Relaxed structures: Fm-3m TiN(100) on I4/mmm HfH2(101)

9 cells of TiN(100) on 8 of HfH2(101), with [013] along [11-1]; the film is strained by −2.1% and −3.4% in the plane and +1.1% along its normal. The learned potential PET-MAD placed the film on the substrate, for up to three pairs of terminations. DFT then relaxed up to 6 Å on each side of the interface, with the rest of the substrate held and the rest of the film rigid, and the same atoms of each slab alone.

The interface (64 H, 32 Hf, 54 N and 54 Ti atoms), relaxed in r2SCAN+rVV10:
204
Lattice="-6.5097 0 0 2.4509 -11.7026 0 0 0 35.84" pbc="T T F"
H -3.069 -10.287 6.824
H 0.186 -10.287 6.824
H -4.496 -7.361 6.824
H -1.241 -7.361 6.824
H -2.667 -4.435 6.824
H 0.588 -4.435 6.824
H -4.094 -1.51 6.824
H -0.839 -1.51 6.824
Hf -1.414 -9.292 7.636
Hf 1.841 -9.292 7.636
Hf -2.841 -6.366 7.636
Hf 0.414 -6.366 7.636
Hf -4.267 -3.441 7.636
Hf -1.012 -3.441 7.636
Hf -5.694 -0.515 7.636
Hf -2.439 -0.515 7.636
H -1.634 -11.191 8.322
H 1.621 -11.191 8.322
H -3.06 -8.266 8.322
H 0.194 -8.266 8.322
H -4.487 -5.34 8.322
H -1.232 -5.34 8.322
H -5.913 -2.415 8.322
H -2.658 -2.415 8.322
H -1.645 -9.146 9.652
H 1.609 -9.146 9.652
H -3.072 -6.221 9.652
H 0.183 -6.221 9.652
H -4.498 -3.295 9.652
H -1.244 -3.295 9.652
H -5.925 -0.369 9.652
H -2.67 -0.369 9.652
Hf -1.848 -11.054 10.388
Hf 1.407 -11.054 10.388
Hf -3.275 -8.129 10.388
Hf -0.02 -8.129 10.388
Hf -4.701 -5.203 10.388
Hf -1.446 -5.203 10.388
Hf -2.873 -2.277 10.388
Hf 0.382 -2.277 10.388
H -3.471 -10.038 11.057
H -0.216 -10.038 11.057
H -4.897 -7.113 11.057
H -1.643 -7.113 11.057
H -3.069 -4.187 11.057
H 0.186 -4.187 11.057
H -4.495 -1.261 11.057
H -1.241 -1.261 11.057
H -2.037 -10.9 12.43
H 1.214 -10.921 12.429
H -3.466 -7.994 12.414
H -0.222 -8.016 12.43
H -4.896 -5.066 12.394
H -1.648 -5.08 12.417
H -3.066 -2.122 12.422
H 0.191 -2.137 12.404
Hf -3.685 -9.886 13.111
Hf -0.407 -9.904 13.141
Hf -1.829 -6.982 13.097
Hf 1.384 -6.973 13.072
Hf -3.265 -4.027 13.062
Hf -0.035 -4.048 13.075
Hf -4.701 -1.092 13.09
Hf -1.437 -1.121 13.121
H -3.452 -5.969 13.69
H -4.884 -3.033 13.709
H -2.021 -8.899 13.822
H 1.221 -8.875 13.83
H -0.212 -5.968 13.808
H -1.636 -3.048 13.808
H -6.315 -0.092 13.811
H -3.047 -0.126 13.834
H -3.8 -9.767 15.126
H -1.909 -6.957 15.138
H 1.262 -6.875 15.07
H -3.378 -3.964 15.108
H -0.151 -3.988 15.075
H -1.523 -1.096 15.128
H -4.824 -0.992 15.124
H -0.463 -9.897 15.162
Hf -3.587 -5.93 15.647
Hf -5.076 -2.905 15.675
Hf -4.041 -11.62 15.862
Hf -2.082 -8.97 15.875
Hf 1.129 -8.692 15.967
Hf -0.271 -5.846 15.976
Hf -1.687 -3.024 15.968
Hf -3.099 -0.192 15.96
H -3.641 -7.819 16.329
H -5.1 -4.824 16.283
H -0.103 -1.874 16.369
H -2.294 -10.919 16.47
H 0.837 -10.644 16.456
H -0.6 -7.792 16.493
H -2.034 -4.992 16.483
H -3.419 -2.154 16.487
N 2.209 -11.016 18.347
N 0.956 -8.402 18.276
N -0.334 -5.775 18.255
N -1.634 -3.152 18.259
N -2.915 -0.529 18.287
Ti 0.24 -10.314 18.414
N -1.718 -9.619 18.352
Ti -1.025 -7.699 18.444
Ti -2.313 -5.105 18.442
Ti 0.333 -3.829 18.44
Ti -3.588 -2.504 18.45
N -5.507 -1.893 18.448
Ti -0.951 -1.223 18.427
Ti -2.388 -11.62 18.475
Ti -3.634 -9.053 18.486
N -2.976 -7.057 18.462
Ti -4.888 -6.446 18.457
N -4.247 -4.476 18.471
N -2.379 -11.625 20.526
Ti 2.189 -10.992 20.533
N 0.237 -10.317 20.506
Ti -1.708 -9.652 20.53
N -3.645 -9.024 20.534
Ti 0.926 -8.385 20.502
N -1.027 -7.716 20.522
N -4.916 -6.424 20.53
Ti -0.345 -5.774 20.496
N -2.299 -5.118 20.525
Ti -4.25 -4.473 20.546
N 0.32 -3.822 20.519
Ti -1.622 -3.167 20.49
N -3.566 -2.52 20.525
N -0.952 -1.219 20.508
Ti -2.892 -0.554 20.49
Ti -2.979 -7.058 20.551
Ti -5.513 -1.886 20.555
Ti -2.385 -11.623 22.636
Ti 0.237 -10.326 22.64
Ti -3.656 -9.023 22.638
Ti -1.027 -7.721 22.641
Ti 0.315 -3.823 22.646
Ti -0.949 -1.225 22.638
N 2.18 -10.975 22.678
N -1.706 -9.671 22.677
N 0.912 -8.374 22.667
N -2.974 -7.071 22.692
Ti -4.927 -6.42 22.653
N -0.356 -5.771 22.663
Ti -2.292 -5.117 22.654
N -4.241 -4.47 22.691
N -1.625 -3.169 22.662
Ti -3.565 -2.518 22.65
N -5.512 -1.871 22.691
N -2.891 -0.568 22.664
N -2.384 -11.624 24.789
Ti 2.18 -10.973 24.822
N 0.237 -10.323 24.789
Ti -1.709 -9.673 24.822
N -3.652 -9.023 24.789
Ti 0.912 -8.372 24.822
N -1.031 -7.723 24.789
Ti -2.977 -7.072 24.822
N -4.92 -6.423 24.789
Ti -0.356 -5.772 24.822
N -2.299 -5.122 24.789
Ti -4.244 -4.471 24.822
N 0.322 -3.822 24.789
Ti -1.623 -3.171 24.822
N -3.567 -2.522 24.789
Ti -5.512 -1.871 24.822
N -0.946 -1.222 24.789
Ti -2.892 -0.571 24.822
Ti -2.388 -11.626 26.916
N 2.179 -10.975 26.939
Ti 0.232 -10.325 26.916
N -1.71 -9.675 26.939
Ti -3.656 -9.025 26.916
N 0.911 -8.375 26.939
Ti -1.035 -7.725 26.916
N -2.978 -7.074 26.939
Ti -4.924 -6.424 26.916
N -0.357 -5.774 26.939
Ti -2.303 -5.124 26.916
N -4.246 -4.474 26.939
Ti 0.318 -3.824 26.916
N -1.625 -3.174 26.939
Ti -3.571 -2.524 26.916
N -5.514 -1.873 26.939
Ti -0.95 -1.223 26.916
N -2.893 -0.573 26.939
Ti 2.179 -10.976 28.946
Ti -1.71 -9.675 28.946
Ti 0.911 -8.375 28.946
Ti -2.978 -7.075 28.946
Ti -0.357 -5.774 28.946
Ti -4.246 -4.474 28.946
Ti -1.625 -3.174 28.946
Ti -5.513 -1.873 28.946
Ti -2.893 -0.573 28.946
N -2.385 -11.624 29.162
N 0.236 -10.323 29.162
N -3.653 -9.023 29.162
N -1.032 -7.723 29.162
N -4.921 -6.422 29.162
N -2.3 -5.122 29.162
N 0.321 -3.822 29.162
N -3.568 -2.522 29.162
N -0.947 -1.221 29.162

The strained slab of Fm-3m TiN(100) alone (54 N and 54 Ti atoms), relaxed in r2SCAN+rVV10:
108
Lattice="-6.5097 0 0 2.4509 -11.7026 0 0 0 24" pbc="T T F"
N 2.271 -10.947 6.596
N -1.618 -9.647 6.596
N 1.003 -8.347 6.596
N -2.886 -7.046 6.596
N -0.265 -5.746 6.596
N -4.154 -4.446 6.596
N -1.533 -3.146 6.596
N -5.422 -1.845 6.596
N -2.801 -0.545 6.596
Ti -2.294 -11.597 6.795
Ti 0.326 -10.297 6.795
Ti -3.562 -8.997 6.794
Ti -0.941 -7.697 6.795
Ti -4.83 -6.396 6.795
Ti -2.209 -5.096 6.795
Ti 0.411 -3.796 6.795
Ti -3.477 -2.495 6.794
Ti -0.857 -1.195 6.795
N -2.294 -11.597 8.781
Ti 2.271 -10.947 8.831
N 0.326 -10.297 8.781
Ti -1.618 -9.647 8.831
N -3.562 -8.997 8.781
Ti 1.003 -8.347 8.831
N -0.942 -7.696 8.781
Ti -2.886 -7.046 8.831
N -4.83 -6.396 8.781
Ti -0.265 -5.746 8.831
N -2.209 -5.096 8.781
Ti -4.154 -4.446 8.831
N 0.411 -3.796 8.781
Ti -1.533 -3.145 8.831
N -3.477 -2.495 8.781
Ti -5.422 -1.845 8.831
N -0.857 -1.195 8.781
Ti -2.801 -0.545 8.831
Ti -2.295 -11.597 10.884
Ti 0.326 -10.297 10.884
Ti -3.563 -8.997 10.884
Ti -0.942 -7.696 10.884
Ti -4.83 -6.396 10.884
Ti -2.21 -5.096 10.884
Ti 0.411 -3.796 10.884
Ti -3.478 -2.495 10.884
Ti -0.857 -1.195 10.884
N 2.271 -10.947 10.963
N -1.618 -9.647 10.963
N 1.003 -8.347 10.963
N -2.886 -7.046 10.963
N -0.265 -5.746 10.963
N -4.154 -4.446 10.963
N -1.533 -3.145 10.963
N -5.422 -1.845 10.963
N -2.801 -0.545 10.963
N -2.293 -11.598 13.054
Ti 2.271 -10.947 13.087
N 0.327 -10.297 13.054
Ti -1.618 -9.646 13.087
N -3.561 -8.997 13.054
Ti 1.003 -8.346 13.087
N -0.94 -7.697 13.054
Ti -2.886 -7.046 13.087
N -4.829 -6.396 13.054
Ti -0.265 -5.746 13.087
N -2.208 -5.096 13.054
Ti -4.154 -4.445 13.087
N 0.412 -3.796 13.054
Ti -1.533 -3.145 13.087
N -3.476 -2.496 13.054
Ti -5.422 -1.845 13.087
N -0.855 -1.195 13.054
Ti -2.801 -0.544 13.087
Ti -2.298 -11.599 15.181
N 2.269 -10.949 15.204
Ti 0.323 -10.299 15.181
N -1.62 -9.649 15.204
Ti -3.566 -8.999 15.181
N 1.001 -8.348 15.204
Ti -0.945 -7.699 15.181
N -2.888 -7.048 15.204
Ti -4.834 -6.398 15.181
N -0.267 -5.748 15.204
Ti -2.213 -5.098 15.181
N -4.155 -4.448 15.204
Ti 0.408 -3.798 15.181
N -1.535 -3.147 15.204
Ti -3.481 -2.497 15.181
N -5.423 -1.847 15.204
Ti -0.86 -1.197 15.181
N -2.803 -0.547 15.204
Ti 2.27 -10.949 17.212
Ti -1.619 -9.649 17.212
Ti 1.002 -8.349 17.212
Ti -2.887 -7.048 17.212
Ti -0.266 -5.748 17.212
Ti -4.155 -4.448 17.212
Ti -1.534 -3.148 17.212
Ti -5.423 -1.847 17.212
Ti -2.802 -0.547 17.212
N -2.295 -11.597 17.427
N 0.326 -10.297 17.427
N -3.563 -8.997 17.427
N -0.942 -7.697 17.427
N -4.831 -6.396 17.427
N -2.21 -5.096 17.427
N 0.411 -3.796 17.427
N -3.478 -2.495 17.427
N -0.857 -1.195 17.427
